Relaxed structures from a DFT study of gaseous CFBr2; name: dibromofluoromethyl radical

They can include metastable forms and fragments. An ion may have rearranged or come apart. Learned potentials proposed many of the starting structures.

The neutral form of CFBr2 (2 Br, 1 C and 1 F atoms, doublet), relaxed in ωB97X-D3(BJ):
4
pbc="F F F"
C -0.195 -0.091 -0.218
F 0.649 -0.818 -0.936
Br 0.147 1.747 -0.294
Br -0.6 -0.838 1.448

The cation of CFBr2 (2 Br, 1 C and 1 F atoms, charge +1, singlet), relaxed in ωB97X-D3(BJ):
4
pbc="F F F"
C 0.055 -0.057 -0.062
F 0.746 -0.777 -0.845
Br -0.04 1.697 -0.404
Br -0.76 -0.863 1.312

The anion of CFBr2 (2 Br, 1 C and 1 F atoms, charge -1, singlet), relaxed in ωB97X-D3(BJ):
4
pbc="F F F"
C -0.478 -0.141 -0.419
F 0.569 -0.798 -0.982
Br 0.329 1.814 -0.176
Br -0.421 -0.875 1.577
